Relaxed point defects in ZnAlPSe (Pmn21)

Each is one defect in a periodic cell, named by the atoms that it adds and removes. Nearby atoms may have rearranged, and its site needn't be the most stable one. Unless it was free, the lattice is the bulk crystal's, which may come from another functional.

One interstitial P atom (Al12P13Se12Zn12, charge +2, atomic moments summing to 0.5 μB), loosely relaxed in r2SCAN+rVV10:
49
Lattice="0 7.8539 -5.559 0 7.8539 5.559 11.7218 0 0" pbc="T T T"
P 9.76 8.73 -4.269
P 5.839 8.806 -4.26
P 1.933 8.792 -4.229
Zn 5.751 10.684 -2.919
Al 1.938 6.937 -2.79
Al 9.74 6.921 -2.786
Al 5.846 6.967 -2.799
Zn 9.813 10.497 -2.812
Zn 1.917 10.618 -2.818
P 11.692 6.847 -1.474
P 3.891 6.909 -1.488
P 7.796 6.954 -1.463
Se 7.768 10.884 -1.501
Se 0.004 2.869 -1.404
Se 3.901 2.938 -1.364
Se 3.874 10.8 -1.357
Se 7.752 3.031 -1.344
Se 11.686 10.712 -1.279
Al 7.671 8.916 -0.162
Zn 0.124 4.966 -0.144
Zn 3.88 5.055 -0.113
Al 3.826 8.756 -0.055
Zn 3.894 12.892 -0.067
Zn 7.834 12.88 -0.119
Al -0.001 0.91 0.016
Al 3.876 0.934 0.003
Al 7.8 1.059 0.028
Zn 7.805 5.133 -0.014
Al 11.709 8.647 0.002
Zn 0.07 12.806 0.018
Se 9.892 4.658 1.345
P 1.913 8.744 1.327
P 5.773 8.882 1.288
P 9.646 8.96 1.314
Se 1.974 4.865 1.434
Se 5.816 4.959 1.412
Se 5.893 12.825 1.359
Se 9.751 12.774 1.388
Se 1.995 12.729 1.471
P 8.245 7.373 1.886
Al 1.998 6.891 2.745
Al 5.699 6.984 2.736
Zn 1.978 10.601 2.699
Zn 5.824 10.731 2.68
Zn 9.706 10.759 2.799
Al 10.064 6.395 2.947
P 3.871 6.917 4.143
P 7.788 7.046 4.064
P 0.144 6.839 4.206

One interstitial P atom (Al12P13Se12Zn12, charge +4, atomic moments summing to 0.5 μB), loosely relaxed in r2SCAN+rVV10:
49
Lattice="0 7.8539 -5.559 0 7.8539 5.559 11.7218 0 0" pbc="T T T"
P 9.78 8.696 -4.305
P 2.01 8.789 -4.221
P 5.827 8.786 -4.219
Al 1.994 6.934 -2.782
Al 5.846 6.931 -2.782
Zn 2.037 10.641 -2.85
Zn 5.79 10.637 -2.848
Zn 9.774 10.819 -2.721
Al 9.78 6.881 -2.621
P 0.054 6.904 -1.458
P 7.785 6.896 -1.456
Se 0.033 2.993 -1.395
Se 7.806 2.982 -1.395
P 3.92 6.896 -1.448
Se 0.046 10.731 -1.411
Se 7.784 10.723 -1.407
Se 3.921 2.95 -1.341
Se 3.913 10.76 -1.313
Zn 3.915 5.048 -0.077
Zn 0.067 5.071 -0.067
Zn 7.773 5.059 -0.071
Zn 0.147 12.726 -0.055
Zn 7.694 12.719 -0.052
Zn 3.919 12.846 -0.07
P 9.781 14.802 -0.135
Al 3.919 0.937 -0.023
Al 0.157 1.069 -0.014
Al 7.679 1.061 -0.012
Al 0.04 8.735 -0.012
Al 3.919 8.726 0.007
Al 7.795 8.726 -0.01
P 9.778 8.829 1.247
Se 9.781 4.862 1.348
P 1.951 8.802 1.342
P 5.885 8.804 1.344
Se 1.967 4.891 1.446
Se 5.869 4.886 1.442
Se 9.782 12.748 1.422
Se 2 12.762 1.439
Se 5.837 12.761 1.435
Al 9.777 6.929 2.558
Al 2.129 6.92 2.674
Al 5.702 6.917 2.67
Zn 2.018 10.656 2.709
Zn 5.82 10.66 2.705
Zn 9.782 10.499 2.812
P 11.627 6.916 4.146
P 3.918 6.884 4.16
P 7.933 6.903 4.152

One interstitial P atom (Al12P13Se12Zn12, charge -2, atomic moments summing to 0.5 μB), loosely relaxed in r2SCAN+rVV10:
49
Lattice="0 7.8539 -5.559 0 7.8539 5.559 11.7218 0 0" pbc="T T T"
P 5.793 8.875 -4.355
P 9.745 8.786 -4.279
P 1.965 8.906 -4.267
Al 5.711 6.988 -2.991
Zn 1.894 10.758 -2.858
Al 1.925 7.048 -2.833
Al 9.707 6.98 -2.79
Zn 5.894 10.612 -2.815
Zn 9.674 10.357 -2.616
P 7.607 6.975 -1.744
Se 3.906 2.99 -1.456
P 3.869 6.929 -1.519
P 0.002 7.017 -1.523
Se 7.79 2.915 -1.411
Se 3.889 10.775 -1.368
Se 0.024 3.101 -1.259
Se 7.747 10.621 -1.211
Se 0.087 10.709 -1.199
Zn 7.531 5.059 -0.313
Zn 11.707 12.969 -0.162
Al 3.862 0.986 -0.093
Zn 3.877 5.079 -0.092
Zn 3.874 12.881 -0.089
Zn 7.827 12.852 -0.149
Al 7.795 0.89 -0.037
Al 0.001 1.018 0.006
Zn 11.436 5.251 0.003
Al 3.951 8.742 -0.013
Al 8.013 8.417 0.119
Al 0.026 8.727 0.123
P 9.242 6.217 0.54
P 5.922 8.693 1.286
Se 5.837 12.733 1.346
Se 5.792 4.868 1.437
Se 1.938 5.011 1.378
P 2.028 8.803 1.362
Se 1.915 12.836 1.401
Se 9.773 12.863 1.372
P 9.868 9.058 1.478
Se 10.372 4.599 2.234
Zn 5.886 10.585 2.616
Al 9.769 7.002 2.697
Zn 1.889 10.715 2.686
Al 5.863 6.904 2.781
Al 1.966 6.97 2.812
Zn 9.848 10.89 2.774
P 3.912 6.911 4.12
P 7.823 6.895 4.078
P 0.006 7.049 4.112

One interstitial Al atom (Al13P12Se12Zn12, charge +3), relaxed in r2SCAN+rVV10:
49
Lattice="0 7.8539 -5.559 0 7.8539 5.559 11.7218 0 0" pbc="T T T"
P 9.75 8.821 -4.292
P 1.936 8.795 -4.198
P 5.842 8.793 -4.199
Al 9.751 6.941 -2.938
Al 2.027 6.925 -2.815
Al 5.753 6.924 -2.815
Zn 1.987 10.651 -2.836
Zn 5.795 10.651 -2.842
Zn 9.751 10.461 -2.711
Se 0.012 2.902 -1.379
Se 7.771 2.897 -1.38
P 3.889 6.9 -1.406
P 7.839 6.93 -1.432
P 11.661 6.932 -1.433
Se 0 10.845 -1.373
Se 7.779 10.847 -1.375
Se 3.891 2.923 -1.313
Se 3.893 10.81 -1.324
Zn 0.144 4.931 -0.081
Zn 7.62 4.931 -0.095
Zn 3.883 5.02 -0.063
Zn 3.893 12.92 -0.055
Al 0.023 0.904 0.015
Al 3.889 0.892 0.023
Al 7.755 0.901 0.015
Al 9.751 6.841 -0.046
Al 3.89 8.786 -0.006
Al 0.09 8.897 0.007
Al 7.69 8.897 0.004
Zn 0.02 12.934 -0.046
Zn 7.764 12.935 -0.048
P 1.968 8.798 1.344
P 5.813 8.797 1.343
P 9.75 8.78 1.307
Se 9.745 4.949 1.426
Se 9.752 12.734 1.396
Se 1.965 4.915 1.458
Se 5.807 4.916 1.455
Se 1.94 12.76 1.451
Se 5.845 12.759 1.452
Zn 5.785 10.65 2.717
Zn 1.999 10.652 2.718
Al 1.96 6.951 2.792
Al 5.818 6.95 2.79
Zn 9.753 10.739 2.799
Al 9.751 6.968 2.941
P 0.02 6.922 4.124
P 3.889 6.914 4.123
P 7.759 6.921 4.121

Se in place of one Al atom (Al11P12Se13Zn12, charge +1), relaxed in r2SCAN+rVV10:
48
Lattice="0 7.8539 -5.559 0 7.8539 5.559 11.7218 0 0" pbc="T T T"
P 5.86 8.784 -4.221
P 2.02 8.718 -4.141
P 9.704 8.724 -4.149
Al 5.861 6.917 -2.781
Zn 5.861 10.644 -2.843
Zn 1.931 10.674 -2.847
Zn 9.788 10.673 -2.848
Al 1.962 6.847 -2.712
Al 9.763 6.852 -2.715
Se 11.715 3.25 -1.601
P 3.923 6.892 -1.435
P 7.801 6.894 -1.438
P 0.001 6.953 -1.44
Se 3.896 10.773 -1.374
Se 7.825 10.769 -1.371
Se 11.72 10.79 -1.352
Se 3.899 2.935 -1.336
Se 7.817 2.937 -1.338
Zn 11.719 5.107 -0.055
Zn 3.945 12.9 -0.11
Zn 7.773 12.9 -0.111
Se 0.006 0.898 0.04
Al 3.936 0.898 -0.034
Al 7.785 0.9 -0.035
Zn 3.911 5.04 -0.035
Zn 7.813 5.042 -0.038
Al -0.001 8.782 0.02
Al 3.902 8.756 -0.001
Al 7.817 8.754 0.001
Zn 11.72 12.834 0.014
P 1.953 8.806 1.328
P 5.858 8.814 1.307
P 9.766 8.807 1.328
Se 5.863 4.907 1.443
Se 2.007 12.778 1.383
Se 5.859 12.751 1.419
Se 9.711 12.782 1.382
Se 1.928 4.934 1.454
Se 9.79 4.935 1.456
Al 5.858 6.964 2.742
Zn 5.857 10.646 2.723
Zn 1.99 10.681 2.679
Zn 9.724 10.683 2.674
Al 1.983 6.978 2.788
Al 9.734 6.981 2.79
P 11.72 6.823 4.144
P 3.926 6.913 4.087
P 7.79 6.914 4.088

Se in place of one Al atom (Al11P12Se13Zn12, charge +2, atomic moments summing to 0.6 μB), relaxed in r2SCAN+rVV10:
48
Lattice="0 7.8539 -5.559 0 7.8539 5.559 11.7218 0 0" pbc="T T T"
P 1.985 8.743 -4.171
P 9.734 8.739 -4.171
P 5.86 8.792 -4.218
Zn 5.86 10.662 -2.855
Al 5.86 6.917 -2.793
Zn 1.927 10.695 -2.844
Zn 9.793 10.691 -2.843
Al 1.952 6.843 -2.725
Al 9.767 6.841 -2.723
Se 0 3.208 -1.526
P 3.914 6.919 -1.458
P 7.804 6.919 -1.457
P 11.721 6.937 -1.448
Se 0 10.779 -1.355
Se 3.895 10.769 -1.385
Se 7.825 10.768 -1.386
Se 3.905 2.951 -1.332
Se 7.818 2.951 -1.333
Al 3.951 0.905 -0.058
Al 7.77 0.904 -0.059
Zn 3.912 5.067 -0.053
Zn 7.811 5.067 -0.052
Zn 3.946 12.876 -0.099
Zn 7.769 12.876 -0.098
Se 0 0.857 0.033
Zn 11.72 5.128 -0.009
Al -0.001 8.77 0.03
Al 3.909 8.765 -0.001
Al 7.811 8.765 0
Zn 11.719 12.817 0.016
P 1.954 8.806 1.328
P 5.859 8.809 1.312
P 9.766 8.805 1.328
Se 5.86 4.92 1.424
Se 5.857 12.744 1.424
Se 1.988 12.763 1.399
Se 9.728 12.762 1.398
Se 1.939 4.946 1.458
Se 9.782 4.943 1.46
Al 5.859 6.957 2.746
Zn 5.86 10.644 2.719
Zn 2.012 10.666 2.688
Zn 9.711 10.666 2.688
Al 2.01 6.986 2.788
Al 9.709 6.985 2.788
P 11.72 6.821 4.146
P 3.93 6.897 4.104
P 7.788 6.896 4.104

P in place of one Zn atom (Al12P13Se12Zn11, charge +3), relaxed in r2SCAN+rVV10:
48
Lattice="0 7.8539 -5.559 0 7.8539 5.559 11.7218 0 0" pbc="T T T"
P 5.861 8.829 -4.252
P 1.966 8.857 -4.223
P 9.755 8.858 -4.223
Zn 2.058 10.728 -2.858
Zn 9.648 10.731 -2.865
Al 5.861 6.973 -2.82
Al 9.775 7.061 -2.751
Zn 5.86 10.65 -2.841
Al 1.946 7.062 -2.75
P 3.909 6.873 -1.494
P 7.813 6.874 -1.494
P -0.001 6.956 -1.459
Se 3.911 2.962 -1.399
Se 7.812 2.965 -1.398
Se 11.721 2.926 -1.346
Se 3.914 10.754 -1.318
Se 7.804 10.754 -1.315
Se 11.716 10.919 -1.282
Zn 4.019 12.885 -0.161
Zn 7.7 12.886 -0.159
Zn 3.947 5.04 -0.079
Zn 7.771 5.042 -0.078
Zn 0.001 5.074 -0.061
Al 3.923 0.955 -0.012
Al 7.8 0.956 -0.013
Al 3.907 8.7 0.002
Al 7.816 8.7 0.003
P -0.001 12.882 -0.026
Al 0 0.965 0.102
Al 0.001 8.707 0.112
P 5.861 8.758 1.298
Se 1.85 12.797 1.327
Se 9.867 12.794 1.333
Se 1.96 4.919 1.4
Se 5.859 4.906 1.443
Se 9.76 4.923 1.398
P 1.953 8.75 1.369
P 9.771 8.75 1.368
Se 5.86 12.758 1.44
Zn 5.863 10.61 2.673
Al 2.034 6.87 2.792
Al 5.862 6.942 2.768
Al 9.691 6.872 2.794
Zn 1.942 10.561 2.772
Zn 9.78 10.567 2.764
P 3.928 6.932 4.128
P 7.795 6.932 4.129
P 0.001 6.801 4.212

P in place of one Al atom (Al11P13Se12Zn12, charge +1, atomic moments summing to 0.6 μB), relaxed in r2SCAN+rVV10:
48
Lattice="0 7.8539 -5.559 0 7.8539 5.559 11.7218 0 0" pbc="T T T"
P 1.87 8.733 -4.245
P 9.852 8.732 -4.248
P 5.86 8.787 -4.233
Zn 1.905 10.662 -2.879
Zn 5.861 10.652 -2.854
Zn 9.815 10.658 -2.879
Al 5.86 6.923 -2.792
Al 1.937 6.881 -2.749
Al 9.784 6.883 -2.749
P 3.904 6.913 -1.466
P 7.816 6.913 -1.465
Se 11.719 3.071 -1.445
P 0 6.931 -1.436
Se 3.88 10.763 -1.396
Se 7.84 10.761 -1.395
Se 3.896 2.947 -1.334
Se 7.824 2.949 -1.334
Se -0.001 10.797 -1.349
Zn 11.72 5.081 -0.052
Zn 3.918 12.875 -0.098
Zn 7.797 12.875 -0.099
Al 3.906 0.905 -0.032
Al 7.815 0.906 -0.033
Zn 3.892 5.069 -0.047
Zn 7.83 5.069 -0.046
Al 3.903 8.759 -0.005
Al 7.818 8.758 -0.003
Al 11.721 8.776 0.021
Zn 11.717 12.87 -0.009
P 0.002 0.837 0.061
P 1.953 8.803 1.331
P 5.86 8.811 1.309
P 9.767 8.803 1.332
Se 5.86 4.922 1.425
Se 5.858 12.747 1.413
Se 1.975 12.763 1.409
Se 9.74 12.765 1.409
Se 1.925 4.953 1.468
Se 9.796 4.951 1.469
Zn 5.859 10.648 2.725
Zn 1.969 10.665 2.704
Zn 9.749 10.667 2.703
Al 1.976 6.994 2.817
Al 5.859 6.96 2.754
Al 9.743 6.994 2.817
P 3.924 6.904 4.107
P 7.794 6.905 4.107
P 11.72 6.943 4.22

Zn in place of one Se atom (Al12P12Se11Zn13, charge +4), relaxed in r2SCAN+rVV10:
48
Lattice="0 7.8539 -5.559 0 7.8539 5.559 11.7218 0 0" pbc="T T T"
P 1.988 8.758 -4.261
P 9.804 8.763 -4.314
P 5.879 8.779 -4.248
Zn 9.392 10.695 -3.229
Zn 2.327 10.679 -3.123
Zn 5.648 10.67 -2.996
Al 2.058 6.939 -2.788
Al 5.851 6.927 -2.821
Al 9.764 7.1 -2.691
P 7.804 6.839 -1.505
P 0.05 6.878 -1.531
P 3.955 6.886 -1.457
Se 3.938 2.933 -1.356
Se 7.805 2.925 -1.356
Se 0.075 2.96 -1.361
Se 7.833 10.782 -1.361
Se 3.896 10.809 -1.325
Zn 0.057 5.03 -0.098
Zn 3.942 5.03 -0.093
Zn 7.814 5.019 -0.09
Al 3.943 8.731 -0.051
Zn 3.959 12.94 -0.089
Al 3.946 0.9 -0.041
Al 7.798 0.907 -0.022
Al 0.067 0.964 -0.025
Al 7.71 8.608 -0.037
Zn 7.721 13.049 -0.045
Al 0.104 8.313 0.23
Zn 9.591 10.785 0.231
Zn 0.128 13.364 0.189
P 2.027 8.829 1.325
P 5.85 8.809 1.316
P 9.765 8.757 1.296
Se 5.89 4.917 1.403
Se 1.968 4.95 1.409
Se 9.813 4.979 1.38
Se 5.864 12.743 1.426
Se 2.034 12.75 1.426
Se 9.809 12.808 1.437
Al 5.847 6.943 2.729
Zn 5.858 10.645 2.709
Zn 2.014 10.658 2.729
Al 2.048 6.955 2.777
Al 9.769 6.86 2.895
Zn 9.806 10.578 2.925
P 0.058 6.985 4.045
P 3.955 6.908 4.09
P 7.788 6.948 4.061

Zn in place of one Se atom (Al12P12Se11Zn13, charge -2), loosely relaxed in r2SCAN+rVV10:
48
Lattice="0 7.8539 -5.559 0 7.8539 5.559 11.7218 0 0" pbc="T T T"
P 1.899 8.728 -4.257
P 9.694 8.767 -4.313
P 5.818 8.81 -4.236
Zn 9.959 10.641 -2.983
Al 1.94 6.917 -2.756
Al 5.817 6.972 -2.765
Zn 5.77 10.664 -2.797
Al 9.741 7.036 -2.719
Zn 1.403 9.891 -2.298
Se 7.819 2.95 -1.353
P 3.883 6.927 -1.402
P 11.718 6.887 -1.429
P 7.76 7.007 -1.439
Se 3.773 10.745 -1.358
Se 7.8 10.83 -1.425
Se 3.896 2.944 -1.313
Se 11.71 2.944 -1.328
Zn 11.365 11.077 -1.2
Zn 7.758 5.115 -0.107
Al 0.297 8.875 -0.141
Zn 3.903 12.846 -0.069
Zn 7.869 12.927 -0.123
Al 3.865 0.895 0.017
Al 7.761 0.89 -0.036
Al 11.674 0.874 -0.029
Zn 0.014 5.064 -0.014
Zn 3.758 5.067 0.02
Al 7.867 8.865 0
Al 3.944 8.788 0.053
Zn 11.699 12.918 0.083
P 9.918 8.897 1.194
Se 9.685 4.991 1.347
P 5.916 8.837 1.345
Se 5.804 4.924 1.416
P 2.042 8.722 1.429
Se 5.886 12.798 1.423
Se 2.003 12.762 1.499
Se 9.692 12.875 1.538
Se 1.872 4.781 1.558
Al 9.817 7.016 2.693
Zn 1.935 10.625 2.734
Zn 5.851 10.691 2.739
Zn 9.797 10.683 2.675
Al 1.942 6.847 2.813
Al 5.847 6.951 2.762
P 7.826 6.939 4.023
P 3.916 6.882 4.127
P 11.699 6.898 4.113

Zn in place of one Se atom (Al12P12Se11Zn13, charge -4), loosely relaxed in r2SCAN+rVV10:
48
Lattice="0 7.8539 -5.559 0 7.8539 5.559 11.7218 0 0" pbc="T T T"
P 9.734 8.714 -4.362
P 5.825 8.83 -4.247
P 1.922 8.856 -4.234
Zn 10.297 10.528 -3.037
Al 1.927 7.048 -2.757
Al 5.837 7.004 -2.767
Al 9.754 7.004 -2.737
Zn 5.796 10.646 -2.713
Zn 1.128 10.354 -2.348
Se 7.824 2.936 -1.359
P 11.714 6.886 -1.443
P 3.897 6.984 -1.436
P 7.777 7.01 -1.437
Se 3.775 10.78 -1.373
Se 7.84 10.81 -1.396
Se 3.882 2.934 -1.332
Se 11.715 2.951 -1.335
Zn 11.045 10.91 -0.906
Zn 0.228 12.851 -0.199
Al 0.019 0.864 -0.051
Zn 3.807 5.11 -0.054
Zn 7.802 5.114 -0.1
Al 0.068 8.85 -0.121
Zn 3.925 12.844 -0.066
Al 3.842 0.877 0.016
Al 7.773 0.874 -0.039
Zn 0.024 5.084 -0.035
Al 3.898 8.835 0.03
Al 7.885 8.856 0.037
Zn 7.86 12.841 -0.034
P 5.88 8.809 1.337
Se 5.828 4.904 1.396
Se 9.714 4.937 1.37
P 9.813 8.719 1.384
P 1.974 8.759 1.365
Se 1.943 4.857 1.473
Se 2.024 12.841 1.514
Se 5.872 12.788 1.485
Se 9.774 12.847 1.498
Zn 9.811 10.66 2.639
Zn 5.838 10.65 2.75
Zn 1.915 10.653 2.688
Al 1.961 6.903 2.76
Al 5.845 6.921 2.759
Al 9.746 6.899 2.828
P 7.755 6.845 4.116
P 0.021 6.925 4.076
P 3.922 6.879 4.11

Zn in place of one Se atom (Al12P12Se11Zn13, charge +3, atomic moments summing to 0.5 μB), relaxed in r2SCAN+rVV10:
48
Lattice="0 7.8539 -5.559 0 7.8539 5.559 11.7218 0 0" pbc="T T T"
P 1.965 8.772 -4.252
P 9.795 8.755 -4.282
P 5.875 8.785 -4.229
Zn 2.328 10.686 -3.099
Zn 9.498 10.672 -3.116
Zn 5.767 10.672 -2.929
Al 2.014 6.945 -2.777
Al 5.855 6.934 -2.793
Al 9.772 7.005 -2.734
P 0.029 6.883 -1.495
P 3.931 6.895 -1.452
P 7.814 6.868 -1.482
Se 0.017 2.949 -1.37
Se 3.915 2.937 -1.347
Se 7.793 2.928 -1.343
Se 3.921 10.81 -1.319
Se 7.873 10.787 -1.305
Zn 10.198 10.727 -0.186
Zn 0.031 5.024 -0.087
Zn 3.938 5.039 -0.079
Zn 7.811 5.029 -0.081
Zn 3.924 12.949 -0.08
Zn 7.718 12.989 -0.061
Al 3.935 0.907 -0.017
Al 7.799 0.907 -0.008
Al 0.035 0.951 -0.023
Al 3.918 8.738 -0.026
Al 7.741 8.667 -0.007
Al 0.038 8.505 0.135
Zn 0.051 13.226 0.148
P 1.981 8.828 1.322
P 5.84 8.808 1.321
P 9.726 8.791 1.328
Se 1.956 4.95 1.414
Se 5.886 4.924 1.423
Se 9.8 4.951 1.41
Se 9.729 12.738 1.42
Se 1.991 12.753 1.433
Se 5.839 12.758 1.431
Zn 1.981 10.655 2.739
Zn 5.848 10.651 2.714
Al 9.769 6.894 2.849
Al 2.004 6.96 2.78
Al 5.851 6.953 2.753
Zn 9.748 10.618 2.826
P 0.03 6.947 4.072
P 3.931 6.923 4.093
P 7.798 6.937 4.079

Zn in place of one Se atom (Al12P12Se11Zn13, charge -1, atomic moments summing to 0.5 μB), relaxed in r2SCAN+rVV10:
48
Lattice="0 7.8539 -5.559 0 7.8539 5.559 11.7218 0 0" pbc="T T T"
P 1.915 8.751 -4.203
P 5.828 8.8 -4.238
P 9.725 8.83 -4.227
Zn 5.756 10.669 -2.863
Zn 9.673 10.736 -2.884
Al 1.932 6.857 -2.801
Al 5.817 6.961 -2.761
Al 9.744 7.004 -2.733
Zn 1.656 9.911 -2.182
P -0.001 6.799 -1.459
Se 7.835 2.95 -1.36
P 3.868 6.891 -1.422
P 7.772 6.982 -1.446
Se 7.699 10.848 -1.373
Se 3.889 2.94 -1.327
Se 11.714 2.95 -1.336
Se 3.854 10.74 -1.316
Zn 11.388 11.011 -1.244
Al 0.285 8.75 -0.196
Zn 7.77 5.097 -0.103
Zn 3.888 12.874 -0.06
Zn 7.826 12.962 -0.098
Zn 11.628 13.019 -0.062
Al 3.865 0.905 0.023
Al 7.794 0.918 -0.004
Al 11.691 0.94 0.025
Zn 0.04 5.025 0.016
Zn 3.758 5.047 0.023
Al 7.859 8.839 -0.007
Al 3.967 8.741 0.052
P 9.927 8.908 1.152
Se 5.814 4.938 1.416
Se 9.704 5.002 1.383
P 2.034 8.726 1.383
P 5.923 8.811 1.355
Se 1.93 12.719 1.406
Se 5.861 12.793 1.432
Se 9.707 12.855 1.479
Se 1.88 4.767 1.597
Al 9.814 7.058 2.69
Zn 1.935 10.616 2.719
Zn 5.852 10.676 2.736
Zn 9.806 10.678 2.665
Al 1.952 6.866 2.799
Al 5.86 6.953 2.795
P 7.851 6.966 4.049
P 3.908 6.897 4.129
P 11.704 7.006 4.094

Zn in place of one Se atom (Al12P12Se11Zn13, charge -3, atomic moments summing to 0.4 μB), loosely relaxed in r2SCAN+rVV10:
48
Lattice="0 7.8539 -5.559 0 7.8539 5.559 11.7218 0 0" pbc="T T T"
P 1.921 8.749 -4.274
P 9.733 8.767 -4.324
P 5.832 8.831 -4.23
Zn 10.334 10.676 -3.117
Al 1.942 6.954 -2.774
Al 5.833 6.989 -2.77
Al 9.75 7.057 -2.704
Zn 5.83 10.657 -2.716
Zn 1.141 10.129 -2.498
Se 7.813 2.942 -1.351
P 0.011 6.892 -1.443
P 3.895 6.949 -1.43
P 7.766 7.017 -1.426
Se 3.778 10.753 -1.38
Se 7.905 10.815 -1.401
Se 3.886 2.939 -1.322
Se 11.717 2.943 -1.322
Zn 11.256 10.965 -0.992
Al 11.709 0.846 -0.057
Zn 7.765 5.109 -0.11
Al 0.168 8.854 -0.115
Zn 3.892 12.82 -0.073
Zn 7.843 12.867 -0.07
Al 3.875 0.887 0.012
Al 7.777 0.888 -0.02
Zn 0.036 5.084 -0.037
Zn 3.806 5.093 -0.02
Al 3.909 8.809 0.032
Al 7.871 8.865 0.038
Zn 11.659 12.955 0.019
Se 9.703 4.988 1.334
P 5.885 8.823 1.341
P 9.848 8.797 1.322
Se 5.827 4.912 1.423
P 2.001 8.726 1.399
Se 1.928 4.822 1.495
Se 1.966 12.775 1.477
Se 5.858 12.786 1.458
Se 9.689 12.885 1.566
Zn 1.921 10.629 2.709
Zn 5.836 10.666 2.747
Zn 9.805 10.668 2.678
Al 1.957 6.86 2.791
Al 5.848 6.94 2.768
Al 9.757 6.959 2.773
P 3.922 6.871 4.128
P 7.784 6.887 4.095
P 11.71 6.893 4.082

Zn in place of one P atom (Al12P11Se12Zn13, charge +3), relaxed in r2SCAN+rVV10:
48
Lattice="0 7.8539 -5.559 0 7.8539 5.559 11.7218 0 0" pbc="T T T"
P 1.969 8.771 -4.256
P 9.75 8.775 -4.253
P 5.86 8.791 -4.219
Al 1.97 6.963 -2.758
Al 5.859 6.952 -2.767
Al 9.751 6.963 -2.759
Zn 2.007 10.62 -2.85
Zn 5.859 10.639 -2.845
Zn 9.707 10.624 -2.843
P -0.001 6.898 -1.489
Se 0.007 2.997 -1.368
P 3.905 6.911 -1.437
P 7.815 6.91 -1.438
Se 11.72 10.786 -1.417
Se 3.943 2.945 -1.329
Se 7.791 2.943 -1.331
Se 3.907 10.779 -1.347
Se 7.808 10.778 -1.341
Zn 3.948 5.052 -0.067
Zn 7.769 5.051 -0.07
Al 0 8.752 -0.095
Zn 3.972 12.868 -0.095
Zn 7.751 12.87 -0.093
Al 3.937 0.933 0.01
Al 7.784 0.933 0.011
Zn 11.715 5.154 -0.007
Al 3.961 8.761 -0.018
Al 7.756 8.76 -0.016
Al 11.72 1.058 0.095
Zn 0.002 12.402 0.317
P 1.915 8.849 1.329
P 9.805 8.841 1.326
Se 1.946 4.895 1.435
Se 9.765 4.894 1.436
P 5.86 8.802 1.357
Se 2.028 12.8 1.427
Se 5.86 12.778 1.442
Se 9.696 12.797 1.428
Se 5.859 4.905 1.454
Al 2.243 6.916 2.624
Al 9.479 6.914 2.628
Zn 2.048 10.721 2.75
Zn 5.868 10.677 2.704
Zn 9.688 10.716 2.748
Al 5.861 6.935 2.772
Zn 11.713 8.302 3.053
P 3.944 6.914 4.151
P 7.777 6.915 4.151

Zn in place of one P atom (Al12P11Se12Zn13, charge +5), relaxed in r2SCAN+rVV10:
48
Lattice="0 7.8539 -5.559 0 7.8539 5.559 11.7218 0 0" pbc="T T T"
P 9.696 8.741 -4.209
P 2.028 8.751 -4.199
P 5.862 8.756 -4.209
Zn 5.865 10.617 -2.874
Al 5.86 6.924 -2.756
Zn 2.054 10.589 -2.777
Zn 9.67 10.574 -2.782
Al 1.995 6.919 -2.739
Al 9.727 6.916 -2.739
P 0 6.849 -1.526
P 3.913 6.88 -1.413
P 7.808 6.879 -1.416
Se -0.001 10.783 -1.42
Se 3.974 2.939 -1.31
Se 7.742 2.936 -1.31
Se 11.718 2.952 -1.33
Se 3.95 10.78 -1.327
Se 7.779 10.773 -1.325
Al 0.001 8.714 -0.19
Zn 3.969 5.027 -0.055
Zn 7.747 5.026 -0.058
Al 4.061 8.76 -0.067
Al 7.672 8.755 -0.061
Zn 7.731 12.843 -0.071
Zn 3.989 12.852 -0.078
Al 3.957 0.938 0.009
Al 7.763 0.932 0.005
Zn 11.716 5.256 0.076
Zn 11.716 12.366 0.346
Al 0.002 1.34 0.455
P 1.929 8.812 1.298
P 9.805 8.799 1.313
Se 1.948 4.827 1.43
Se 9.764 4.814 1.426
P 5.863 8.773 1.406
Se 2.033 12.785 1.416
Se 9.682 12.777 1.424
Se 5.858 4.89 1.478
Se 5.857 12.767 1.456
Al 9.233 6.842 2.453
Al 2.481 6.855 2.452
Zn 0.015 9.036 2.609
Zn 5.858 10.681 2.691
Zn 9.544 10.742 2.732
Zn 2.175 10.755 2.728
Al 5.858 6.898 2.819
P 3.932 6.899 4.18
P 7.78 6.887 4.181

Zn in place of one P atom (Al12P11Se12Zn13, charge -1), relaxed in r2SCAN+rVV10:
48
Lattice="0 7.8539 -5.559 0 7.8539 5.559 11.7218 0 0" pbc="T T T"
P 9.818 8.858 -4.272
P 5.91 8.849 -4.238
P 2.026 8.858 -4.202
Al 9.798 6.97 -2.864
Zn 9.729 10.686 -2.858
Al 1.945 6.98 -2.793
Al 5.866 6.998 -2.78
Zn 1.986 10.678 -2.818
Zn 5.809 10.681 -2.818
P 3.892 6.931 -1.46
P 7.834 6.938 -1.505
P 11.713 6.954 -1.474
Se 3.898 2.93 -1.373
Se 7.836 2.943 -1.433
Se 11.699 3.11 -1.377
Se 11.72 10.712 -1.366
Se 7.776 10.851 -1.36
Se 3.881 10.784 -1.25
Zn 0.59 12.959 -0.631
Zn 7.757 5.043 -0.157
Zn 3.866 5.051 -0.095
Al 7.772 8.799 -0.06
Zn 7.902 12.963 -0.051
Al 3.951 0.927 0.02
Al 7.865 0.938 -0.035
Al 0.12 1.108 -0.026
Zn 11.695 5.146 -0.033
Zn 4.017 12.915 0.017
Al 3.794 8.712 0.087
Al 11.683 8.724 0.052
Se 9.984 12.885 1.227
Se 9.666 4.911 1.346
P 5.815 8.79 1.292
P 9.679 8.837 1.277
Se 1.947 4.921 1.437
Se 5.82 4.927 1.404
Se 2.009 12.785 1.426
P 1.844 8.663 1.499
Se 5.952 12.788 1.48
Zn 9.801 10.769 2.575
Al 9.561 6.933 2.707
Zn 1.907 10.648 2.704
Zn 5.854 10.631 2.701
Al 5.798 6.958 2.76
Al 1.901 6.764 3.109
P 7.683 6.935 4.094
Zn 11.414 7.166 4.084
P 3.956 6.9 4.173
